Relaxed surfaces of Mo6GaSi11 (P21/m)

Miller indices refer to the conventional cell with roughly a = 6.1 Å, b = 10.0 Å, c = 8.4 Å, beta = 89.9°. A slab's termination, or an adsorbate's site, needn't be the most stable one. Unless it was free, the lattice is the bulk crystal's, which may come from another functional.

A (001) slab (8 Ga, 48 Mo and 88 Si atoms), relaxed in r2SCAN with the first 75 atoms held:
144
Lattice="11.6871 0 0 5.3858 10.3722 0 0 0 31.4504" pbc="T T F"
Si 3.857 4.694 5.926
Si 6.863 3.111 6.257
Si 4.156 7.133 6.445
Si 13.366 5.665 6.462
Si 8.919 9.421 7.102
Ga 2.237 1.046 7.201
Si 11.885 4.088 7.214
Si 6.223 7.785 7.189
Si 6.413 0.817 7.269
Si 9.12 2.45 7.252
Ga 10.85 6.317 7.264
Si 13.682 7.914 7.611
Si 16.525 9.709 7.557
Si 8.022 4.653 7.66
Si 4.955 2.833 7.753
Mo 11.496 1.793 7.902
Mo 2.624 3.581 7.873
Mo 5.601 5.268 7.872
Mo 8.426 7.064 7.921
Mo 11.27 8.8 7.894
Mo 8.724 0.073 7.96
Mo 4.364 0.872 9.119
Mo 7.181 2.621 9.092
Mo 10.021 4.314 9.086
Mo 12.891 6.022 9.122
Mo 4.066 7.768 9.124
Mo 6.869 9.495 9.116
Si 12.436 3.493 9.631
Si 3.612 5.257 9.582
Si 6.504 7.011 9.643
Si 9.339 8.716 9.596
Si 6.767 0.051 9.662
Si 9.629 1.787 9.656
Si 11.976 1.131 10.242
Si 3.131 2.858 10.242
Si 8.826 6.318 10.242
Si 11.667 8.044 10.242
Si 5.973 4.597 10.273
Si 14.509 9.783 10.273
Si 2.564 0.589 10.872
Si 5.406 2.328 10.903
Si 8.247 4.055 10.903
Si 11.1 5.775 10.872
Si 13.942 7.514 10.903
Si 5.097 9.241 10.903
Si 7.767 1.643 11.601
Si 10.614 3.38 11.575
Si 13.451 5.103 11.575
Si 4.616 6.829 11.601
Si 7.463 8.566 11.575
Si 10.3 10.289 11.575
Mo 10.216 0.881 12.028
Mo 1.359 2.572 12.039
Mo 4.165 4.305 12.028
Mo 7.065 6.067 12.028
Mo 9.896 7.758 12.039
Mo 12.701 9.491 12.028
Mo 5.774 1.674 13.307
Mo 8.658 3.427 13.307
Mo 11.48 5.151 13.279
Mo 14.31 6.861 13.307
Mo 5.507 8.613 13.307
Mo 8.329 10.337 13.279
Si 0.495 0.775 13.762
Si 3.352 2.51 13.762
Ga 6.191 4.237 13.756
Si 9.032 5.961 13.762
Si 11.889 7.697 13.762
Ga 14.728 9.424 13.756
Si 9.825 1.454 14.475
Si 12.681 3.173 14.475
Si 3.836 4.916 14.475
Si 6.674 6.64 14.475
Si 9.53 8.359 14.475
Si 12.372 10.102 14.475
Si 4.705 0.264 15.101
Si 7.547 2.002 15.107
Si 10.404 3.724 15.098
Si 13.244 5.447 15.099
Si 4.396 7.189 15.104
Si 7.251 8.911 15.101
Ga 2.348 0.944 15.82
Si 5.193 2.672 15.819
Si 8.038 4.402 15.821
Ga 10.885 6.132 15.819
Si 13.73 7.855 15.821
Si 16.577 9.587 15.821
Mo 8.752 0.024 16.302
Mo 11.571 1.749 16.269
Mo 2.772 3.5 16.264
Mo 5.599 5.209 16.3
Mo 8.418 6.936 16.261
Mo 11.308 8.691 16.261
Mo 7.182 2.605 17.55
Mo 10.017 4.296 17.546
Mo 12.911 6.047 17.544
Mo 15.723 7.794 17.547
Mo 4.373 0.882 17.553
Mo 6.858 9.493 17.552
Si 9.314 8.716 17.94
Si 6.788 0.078 17.99
Si 9.612 1.791 17.985
Si 12.47 3.533 17.954
Si 3.628 5.263 17.996
Si 6.454 6.98 17.995
Si 11.973 1.122 18.675
Si 3.139 2.867 18.67
Si 5.964 4.6 18.716
Si 8.819 6.31 18.652
Si 11.684 8.047 18.65
Si 14.515 9.781 18.718
Si 2.569 0.582 19.295
Si 5.423 2.316 19.346
Si 8.237 4.049 19.33
Si 11.105 5.793 19.284
Si 13.953 7.492 19.314
Si 5.104 9.214 19.351
Si 10.6 3.418 19.887
Si 7.481 8.566 19.91
Si 10.293 10.283 19.916
Si 13.434 5.08 19.979
Si 7.768 1.647 20.068
Si 4.609 6.848 20.11
Mo 9.896 7.77 20.421
Mo 10.228 0.89 20.5
Mo 1.35 2.559 20.473
Mo 4.172 4.296 20.474
Mo 7.08 6.066 20.458
Mo 12.703 9.454 20.467
Mo 5.788 1.554 21.647
Mo 8.741 3.437 21.627
Mo 11.482 5.177 21.626
Mo 14.176 6.789 21.591
Mo 8.377 10.247 21.635
Mo 5.637 8.586 21.657
Si 3.496 2.314 21.804
Si 0.61 0.6 21.944
Ga 6.303 4.088 21.994
Ga 14.825 9.185 21.982
Si 9.147 5.858 22.08
Si 11.063 2.747 22.209
Si 11.91 7.586 22.176
Si 7.933 7.851 22.36
Si 10.71 9.559 22.373

A (001) slab (8 Ga, 48 Mo and 88 Si atoms), relaxed in r2SCAN with the first 75 atoms held:
144
Lattice="11.6871 0 0 5.3858 10.3722 0 0 0 31.4504" pbc="T T F"
Si 7.919 7.846 6.584
Si 10.717 9.566 6.568
Si 11.06 2.739 6.721
Si 11.92 7.585 6.769
Ga 6.299 4.089 6.948
Si 9.139 5.848 6.859
Si 0.604 0.599 6.996
Ga 14.823 9.198 6.952
Si 3.496 2.315 7.139
Mo 5.787 1.56 7.303
Mo 8.737 3.43 7.314
Mo 11.48 5.169 7.307
Mo 14.191 6.801 7.342
Mo 5.627 8.588 7.296
Mo 8.375 10.246 7.305
Mo 10.227 0.888 8.452
Mo 1.35 2.556 8.471
Mo 4.177 4.293 8.478
Mo 7.077 6.062 8.486
Mo 9.893 7.767 8.505
Mo 12.703 9.462 8.473
Si 4.61 6.85 8.847
Si 7.763 1.648 8.883
Si 10.601 3.407 9.045
Si 13.442 5.086 8.951
Si 7.473 8.564 9.029
Si 10.293 10.284 9.022
Si 2.569 0.581 9.643
Si 5.411 2.32 9.612
Si 8.252 4.046 9.612
Si 11.106 5.767 9.643
Si 13.947 7.506 9.612
Si 5.102 9.232 9.612
Si 5.978 4.589 10.242
Si 14.514 9.775 10.242
Si 11.981 1.123 10.273
Si 3.136 2.85 10.273
Si 8.831 6.309 10.273
Si 11.672 8.036 10.273
Si 6.778 0.074 10.945
Si 9.615 1.798 10.945
Si 3.627 5.261 10.945
Si 6.464 6.984 10.945
Si 12.462 3.535 10.971
Si 9.311 8.721 10.971
Mo 4.377 0.873 11.398
Mo 7.182 2.606 11.409
Mo 10.013 4.297 11.398
Mo 12.913 6.059 11.398
Mo 15.719 7.792 11.409
Mo 6.862 9.483 11.398
Mo 8.749 0.027 12.648
Mo 5.598 5.213 12.648
Mo 11.571 1.751 12.677
Mo 2.768 3.503 12.677
Mo 8.42 6.937 12.677
Mo 11.304 8.689 12.677
Ga 2.35 0.94 13.126
Si 5.189 2.667 13.132
Si 8.046 4.403 13.132
Ga 10.887 6.126 13.126
Si 13.726 7.853 13.132
Si 16.583 9.589 13.132
Si 4.706 0.262 13.845
Si 7.548 2.004 13.845
Si 10.404 3.724 13.845
Si 13.242 5.448 13.845
Si 4.397 7.191 13.845
Si 7.253 8.91 13.845
Si 9.825 1.454 14.475
Si 12.681 3.173 14.475
Si 3.836 4.916 14.475
Si 6.674 6.64 14.475
Si 9.53 8.359 14.475
Si 12.372 10.102 14.475
Si 0.5 0.768 15.187
Si 3.354 2.507 15.191
Ga 6.19 4.237 15.196
Si 9.04 5.961 15.188
Si 11.894 7.69 15.188
Ga 14.729 9.417 15.191
Mo 5.771 1.679 15.637
Mo 8.655 3.43 15.639
Mo 14.309 6.861 15.643
Mo 5.508 8.613 15.64
Mo 11.475 5.155 15.668
Mo 8.327 10.345 15.666
Mo 10.218 0.879 16.923
Mo 1.352 2.572 16.92
Mo 4.166 4.304 16.948
Mo 7.071 6.062 16.936
Mo 9.901 7.762 16.917
Mo 12.702 9.485 16.926
Si 7.77 1.636 17.298
Si 10.609 3.382 17.337
Si 4.613 6.829 17.329
Si 7.471 8.573 17.346
Si 10.301 10.288 17.343
Si 13.45 5.105 17.351
Si 5.398 2.32 18.031
Si 8.251 4.062 18.029
Si 5.112 9.237 18.032
Si 2.568 0.601 18.059
Si 11.1 5.784 18.063
Si 13.941 7.493 18.055
Si 11.983 1.117 18.72
Si 3.125 2.867 18.73
Si 5.953 4.61 18.689
Si 8.838 6.333 18.714
Si 11.671 8.035 18.739
Si 14.519 9.76 18.667
Si 6.77 0.056 19.275
Si 9.624 1.788 19.276
Si 12.424 3.493 19.313
Si 6.509 7.015 19.302
Si 3.606 5.262 19.373
Si 9.341 8.727 19.351
Mo 4.364 0.874 19.825
Mo 7.18 2.623 19.847
Mo 12.886 6.02 19.831
Mo 4.07 7.769 19.822
Mo 6.873 9.497 19.828
Mo 10.02 4.317 19.856
Mo 8.727 0.072 20.982
Mo 11.49 1.794 21.048
Mo 8.428 7.07 21.03
Mo 2.618 3.585 21.085
Mo 5.598 5.271 21.082
Mo 11.272 8.807 21.062
Si 4.954 2.837 21.184
Si 8.019 4.657 21.272
Si 13.688 7.916 21.34
Si 16.525 9.71 21.387
Si 6.419 0.828 21.668
Ga 2.232 1.048 21.747
Si 9.11 2.452 21.681
Si 11.879 4.092 21.728
Ga 10.845 6.32 21.687
Si 6.222 7.788 21.756
Si 8.917 9.429 21.844
Si 13.353 5.671 22.497
Si 4.155 7.141 22.508
Si 6.862 3.118 22.684
Si 3.849 4.699 23.026

A (001) slab with H2O added as an adsorbate (8 Ga, 2 H, 48 Mo, 1 O and 88 Si atoms), relaxed in r2SCAN with the first 75 atoms held:
147
Lattice="11.6871 0 0 5.3858 10.3722 0 0 0 31.4504" pbc="T T F"
Si 3.857 4.694 5.926
Si 6.863 3.111 6.257
Si 4.156 7.133 6.445
Si 13.366 5.665 6.462
Si 8.919 9.421 7.102
Ga 2.237 1.046 7.201
Si 11.885 4.088 7.214
Si 6.223 7.785 7.189
Si 6.413 0.817 7.269
Si 9.12 2.45 7.252
Ga 10.85 6.317 7.264
Si 13.682 7.914 7.611
Si 16.525 9.709 7.557
Si 8.022 4.653 7.66
Si 4.955 2.833 7.753
Mo 11.496 1.793 7.902
Mo 2.624 3.581 7.873
Mo 5.601 5.268 7.872
Mo 8.426 7.064 7.921
Mo 11.27 8.8 7.894
Mo 8.724 0.073 7.96
Mo 4.364 0.872 9.119
Mo 7.181 2.621 9.092
Mo 10.021 4.314 9.086
Mo 12.891 6.022 9.122
Mo 4.066 7.768 9.124
Mo 6.869 9.495 9.116
Si 12.436 3.493 9.631
Si 3.612 5.257 9.582
Si 6.504 7.011 9.643
Si 9.339 8.716 9.596
Si 6.767 0.051 9.662
Si 9.629 1.787 9.656
Si 11.976 1.131 10.242
Si 3.131 2.858 10.242
Si 8.826 6.318 10.242
Si 11.667 8.044 10.242
Si 5.973 4.597 10.273
Si 14.509 9.783 10.273
Si 2.564 0.589 10.872
Si 5.406 2.328 10.903
Si 8.247 4.055 10.903
Si 11.1 5.775 10.872
Si 13.942 7.514 10.903
Si 5.097 9.241 10.903
Si 7.767 1.643 11.601
Si 10.614 3.38 11.575
Si 13.451 5.103 11.575
Si 4.616 6.829 11.601
Si 7.463 8.566 11.575
Si 10.3 10.289 11.575
Mo 10.216 0.881 12.028
Mo 1.359 2.572 12.039
Mo 4.165 4.305 12.028
Mo 7.065 6.067 12.028
Mo 9.896 7.758 12.039
Mo 12.701 9.491 12.028
Mo 5.774 1.674 13.307
Mo 8.658 3.427 13.307
Mo 11.48 5.151 13.279
Mo 14.31 6.861 13.307
Mo 5.507 8.613 13.307
Mo 8.329 10.337 13.279
Si 0.495 0.775 13.762
Si 3.352 2.51 13.762
Ga 6.191 4.237 13.756
Si 9.032 5.961 13.762
Si 11.889 7.697 13.762
Ga 14.728 9.424 13.756
Si 9.825 1.454 14.475
Si 12.681 3.173 14.475
Si 3.836 4.916 14.475
Si 6.674 6.64 14.475
Si 9.53 8.359 14.475
Si 12.372 10.102 14.475
Si 4.705 0.264 15.101
Si 7.547 2.003 15.107
Si 10.404 3.724 15.098
Si 13.245 5.448 15.1
Si 4.396 7.189 15.105
Si 7.251 8.911 15.1
Ga 2.349 0.944 15.82
Si 5.193 2.672 15.818
Si 8.038 4.401 15.82
Ga 10.887 6.132 15.82
Si 13.73 7.854 15.822
Si 16.576 9.586 15.822
Mo 8.752 0.025 16.302
Mo 11.572 1.749 16.268
Mo 2.773 3.501 16.265
Mo 5.598 5.21 16.3
Mo 8.418 6.935 16.26
Mo 11.307 8.691 16.261
Mo 7.183 2.606 17.549
Mo 10.018 4.296 17.544
Mo 12.916 6.051 17.547
Mo 4.373 0.881 17.552
Mo 15.719 7.792 17.55
Mo 6.857 9.492 17.55
Si 9.314 8.715 17.938
Si 6.789 0.078 17.989
Si 9.613 1.792 17.985
Si 12.472 3.535 17.955
Si 3.627 5.265 18.002
Si 6.453 6.978 17.994
Si 11.974 1.122 18.672
Si 3.141 2.867 18.669
Si 5.966 4.597 18.713
Si 8.818 6.307 18.65
Si 11.684 8.046 18.651
Si 14.514 9.781 18.716
Si 2.569 0.58 19.293
Si 5.425 2.313 19.344
Si 8.24 4.048 19.332
Si 11.105 5.791 19.283
Si 13.951 7.5 19.328
Si 5.103 9.217 19.35
Si 10.609 3.418 19.886
Si 7.477 8.566 19.909
Si 10.292 10.279 19.914
Si 13.442 5.098 19.991
Si 7.767 1.649 20.068
Si 4.599 6.852 20.107
Mo 9.89 7.765 20.422
Mo 10.228 0.894 20.494
Mo 1.353 2.561 20.468
Mo 4.181 4.286 20.471
Mo 7.074 6.067 20.456
Mo 12.7 9.46 20.461
Mo 5.782 1.553 21.648
Mo 8.762 3.432 21.627
Mo 11.476 5.175 21.626
Mo 8.377 10.234 21.633
Mo 14.166 6.793 21.651
Mo 5.642 8.592 21.654
Si 3.491 2.293 21.792
Si 0.613 0.603 21.941
Ga 6.341 4.07 21.967
Ga 14.83 9.196 21.957
Si 9.144 5.855 22.095
Si 11.076 2.745 22.215
Si 11.891 7.58 22.154
Si 7.925 7.836 22.366
Si 10.713 9.558 22.366
H 3.192 4.687 23.255
O 3.339 5.643 23.373
H 4.303 5.747 23.397

A (001) slab with NH3 added as an adsorbate (8 Ga, 3 H, 48 Mo, 1 N and 88 Si atoms), relaxed in r2SCAN with the first 75 atoms held:
148
Lattice="11.6871 0 0 5.3858 10.3722 0 0 0 31.4504" pbc="T T F"
Si 3.857 4.694 5.926
Si 6.863 3.111 6.257
Si 4.156 7.133 6.445
Si 13.366 5.665 6.462
Si 8.919 9.421 7.102
Ga 2.237 1.046 7.201
Si 11.885 4.088 7.214
Si 6.223 7.785 7.189
Si 6.413 0.817 7.269
Si 9.12 2.45 7.252
Ga 10.85 6.317 7.264
Si 13.682 7.914 7.611
Si 16.525 9.709 7.557
Si 8.022 4.653 7.66
Si 4.955 2.833 7.753
Mo 11.496 1.793 7.902
Mo 2.624 3.581 7.873
Mo 5.601 5.268 7.872
Mo 8.426 7.064 7.921
Mo 11.27 8.8 7.894
Mo 8.724 0.073 7.96
Mo 4.364 0.872 9.119
Mo 7.181 2.621 9.092
Mo 10.021 4.314 9.086
Mo 12.891 6.022 9.122
Mo 4.066 7.768 9.124
Mo 6.869 9.495 9.116
Si 12.436 3.493 9.631
Si 3.612 5.257 9.582
Si 6.504 7.011 9.643
Si 9.339 8.716 9.596
Si 6.767 0.051 9.662
Si 9.629 1.787 9.656
Si 11.976 1.131 10.242
Si 3.131 2.858 10.242
Si 8.826 6.318 10.242
Si 11.667 8.044 10.242
Si 5.973 4.597 10.273
Si 14.509 9.783 10.273
Si 2.564 0.589 10.872
Si 5.406 2.328 10.903
Si 8.247 4.055 10.903
Si 11.1 5.775 10.872
Si 13.942 7.514 10.903
Si 5.097 9.241 10.903
Si 7.767 1.643 11.601
Si 10.614 3.38 11.575
Si 13.451 5.103 11.575
Si 4.616 6.829 11.601
Si 7.463 8.566 11.575
Si 10.3 10.289 11.575
Mo 10.216 0.881 12.028
Mo 1.359 2.572 12.039
Mo 4.165 4.305 12.028
Mo 7.065 6.067 12.028
Mo 9.896 7.758 12.039
Mo 12.701 9.491 12.028
Mo 5.774 1.674 13.307
Mo 8.658 3.427 13.307
Mo 11.48 5.151 13.279
Mo 14.31 6.861 13.307
Mo 5.507 8.613 13.307
Mo 8.329 10.337 13.279
Si 0.495 0.775 13.762
Si 3.352 2.51 13.762
Ga 6.191 4.237 13.756
Si 9.032 5.961 13.762
Si 11.889 7.697 13.762
Ga 14.728 9.424 13.756
Si 9.825 1.454 14.475
Si 12.681 3.173 14.475
Si 3.836 4.916 14.475
Si 6.674 6.64 14.475
Si 9.53 8.359 14.475
Si 12.372 10.102 14.475
Si 4.705 0.264 15.1
Si 7.547 2.002 15.107
Si 10.404 3.724 15.098
Si 13.245 5.447 15.1
Si 4.396 7.189 15.105
Si 7.251 8.911 15.1
Ga 2.348 0.944 15.82
Si 5.194 2.671 15.819
Si 8.038 4.401 15.82
Ga 10.886 6.132 15.819
Si 13.73 7.855 15.822
Si 16.576 9.586 15.822
Mo 8.752 0.025 16.302
Mo 11.571 1.749 16.268
Mo 2.773 3.5 16.264
Mo 5.598 5.209 16.301
Mo 8.417 6.935 16.261
Mo 11.307 8.691 16.261
Mo 7.183 2.606 17.549
Mo 10.018 4.296 17.544
Mo 12.916 6.05 17.545
Mo 4.373 0.88 17.551
Mo 15.718 7.792 17.551
Mo 6.856 9.491 17.55
Si 9.314 8.715 17.938
Si 6.789 0.077 17.99
Si 9.613 1.792 17.986
Si 12.472 3.534 17.955
Si 3.627 5.265 18.004
Si 6.452 6.978 17.995
Si 11.973 1.121 18.673
Si 3.143 2.865 18.667
Si 5.966 4.597 18.714
Si 8.817 6.308 18.652
Si 11.684 8.047 18.652
Si 14.514 9.782 18.718
Si 2.568 0.581 19.291
Si 5.427 2.311 19.343
Si 8.24 4.049 19.333
Si 11.104 5.793 19.28
Si 13.951 7.5 19.326
Si 5.103 9.214 19.352
Si 10.61 3.42 19.885
Si 7.478 8.565 19.907
Si 10.289 10.28 19.915
Si 13.446 5.096 19.986
Si 7.769 1.648 20.071
Si 4.591 6.848 20.122
Mo 9.89 7.767 20.424
Mo 10.229 0.895 20.497
Mo 1.353 2.561 20.464
Mo 4.181 4.282 20.47
Mo 7.073 6.067 20.457
Mo 12.698 9.458 20.463
Mo 5.783 1.553 21.646
Mo 8.763 3.436 21.629
Mo 11.479 5.183 21.622
Mo 8.374 10.234 21.632
Mo 14.133 6.779 21.667
Mo 5.651 8.599 21.654
Si 3.492 2.29 21.783
Si 0.614 0.609 21.951
Ga 6.335 4.069 21.965
Ga 14.829 9.184 21.951
Si 9.146 5.858 22.093
Si 11.08 2.75 22.212
Si 11.879 7.589 22.191
Si 7.925 7.838 22.368
Si 10.708 9.564 22.371
H 3.172 4.737 23.463
N 3.293 5.747 23.501
H 4.288 5.923 23.608
H 14.505 6.094 24.33

A (001) slab with NH3 added as an adsorbate (8 Ga, 3 H, 48 Mo, 1 N and 88 Si atoms), relaxed in r2SCAN with the first 75 atoms held:
148
Lattice="11.6871 0 0 5.3858 10.3722 0 0 0 31.4504" pbc="T T F"
Si 3.857 4.694 5.926
Si 6.863 3.111 6.257
Si 4.156 7.133 6.445
Si 13.366 5.665 6.462
Si 8.919 9.421 7.102
Ga 2.237 1.046 7.201
Si 11.885 4.088 7.214
Si 6.223 7.785 7.189
Si 6.413 0.817 7.269
Si 9.12 2.45 7.252
Ga 10.85 6.317 7.264
Si 13.682 7.914 7.611
Si 16.525 9.709 7.557
Si 8.022 4.653 7.66
Si 4.955 2.833 7.753
Mo 11.496 1.793 7.902
Mo 2.624 3.581 7.873
Mo 5.601 5.268 7.872
Mo 8.426 7.064 7.921
Mo 11.27 8.8 7.894
Mo 8.724 0.073 7.96
Mo 4.364 0.872 9.119
Mo 7.181 2.621 9.092
Mo 10.021 4.314 9.086
Mo 12.891 6.022 9.122
Mo 4.066 7.768 9.124
Mo 6.869 9.495 9.116
Si 12.436 3.493 9.631
Si 3.612 5.257 9.582
Si 6.504 7.011 9.643
Si 9.339 8.716 9.596
Si 6.767 0.051 9.662
Si 9.629 1.787 9.656
Si 11.976 1.131 10.242
Si 3.131 2.858 10.242
Si 8.826 6.318 10.242
Si 11.667 8.044 10.242
Si 5.973 4.597 10.273
Si 14.509 9.783 10.273
Si 2.564 0.589 10.872
Si 5.406 2.328 10.903
Si 8.247 4.055 10.903
Si 11.1 5.775 10.872
Si 13.942 7.514 10.903
Si 5.097 9.241 10.903
Si 7.767 1.643 11.601
Si 10.614 3.38 11.575
Si 13.451 5.103 11.575
Si 4.616 6.829 11.601
Si 7.463 8.566 11.575
Si 10.3 10.289 11.575
Mo 10.216 0.881 12.028
Mo 1.359 2.572 12.039
Mo 4.165 4.305 12.028
Mo 7.065 6.067 12.028
Mo 9.896 7.758 12.039
Mo 12.701 9.491 12.028
Mo 5.774 1.674 13.307
Mo 8.658 3.427 13.307
Mo 11.48 5.151 13.279
Mo 14.31 6.861 13.307
Mo 5.507 8.613 13.307
Mo 8.329 10.337 13.279
Si 0.495 0.775 13.762
Si 3.352 2.51 13.762
Ga 6.191 4.237 13.756
Si 9.032 5.961 13.762
Si 11.889 7.697 13.762
Ga 14.728 9.424 13.756
Si 9.825 1.454 14.475
Si 12.681 3.173 14.475
Si 3.836 4.916 14.475
Si 6.674 6.64 14.475
Si 9.53 8.359 14.475
Si 12.372 10.102 14.475
Si 4.705 0.264 15.102
Si 7.547 2.002 15.109
Si 10.404 3.723 15.097
Si 13.245 5.447 15.097
Si 4.397 7.189 15.104
Si 7.251 8.912 15.099
Ga 2.349 0.944 15.821
Si 5.194 2.672 15.82
Si 8.037 4.4 15.821
Ga 10.884 6.133 15.817
Si 13.73 7.855 15.82
Si 16.576 9.587 15.821
Mo 8.751 0.024 16.306
Mo 11.57 1.748 16.269
Mo 2.773 3.499 16.264
Mo 5.599 5.209 16.301
Mo 8.418 6.937 16.257
Mo 11.309 8.692 16.26
Mo 10.017 4.294 17.542
Mo 12.912 6.044 17.539
Mo 15.722 7.794 17.549
Mo 6.856 9.496 17.549
Mo 4.378 0.887 17.555
Mo 7.178 2.603 17.556
Si 9.314 8.72 17.939
Si 6.788 0.077 17.999
Si 9.61 1.79 17.989
Si 12.469 3.53 17.95
Si 3.629 5.261 17.991
Si 6.455 6.984 17.993
Si 8.818 6.307 18.642
Si 11.686 8.044 18.646
Si 11.971 1.121 18.677
Si 3.14 2.866 18.67
Si 5.964 4.605 18.719
Si 14.512 9.777 18.724
Si 2.571 0.584 19.291
Si 8.237 4.052 19.326
Si 11.101 5.794 19.279
Si 13.954 7.483 19.313
Si 5.429 2.319 19.356
Si 5.106 9.215 19.353
Si 10.606 3.414 19.879
Si 7.487 8.572 19.904
Si 10.302 10.301 19.934
Si 13.427 5.071 19.961
Si 7.762 1.65 20.094
Si 4.614 6.848 20.113
Mo 7.086 6.079 20.445
Mo 9.894 7.77 20.402
Mo 10.225 0.89 20.506
Mo 1.349 2.56 20.47
Mo 4.165 4.289 20.482
Mo 12.698 9.438 20.472
Mo 8.761 3.469 21.613
Mo 11.499 5.19 21.624
Mo 14.161 6.755 21.583
Mo 8.365 10.252 21.631
Mo 5.794 1.551 21.731
Mo 5.658 8.585 21.66
Si 3.494 2.316 21.84
Si 0.608 0.603 21.937
Ga 14.839 9.146 21.937
Ga 6.32 4.119 21.954
Si 9.169 5.892 22.102
Si 11.062 2.759 22.209
Si 11.885 7.596 22.208
Si 7.952 7.853 22.378
Si 10.633 9.492 22.364
H 7.94 0.964 23.424
N 7.006 1.256 23.704
H 7.103 2.108 24.246
H 6.637 0.531 24.312
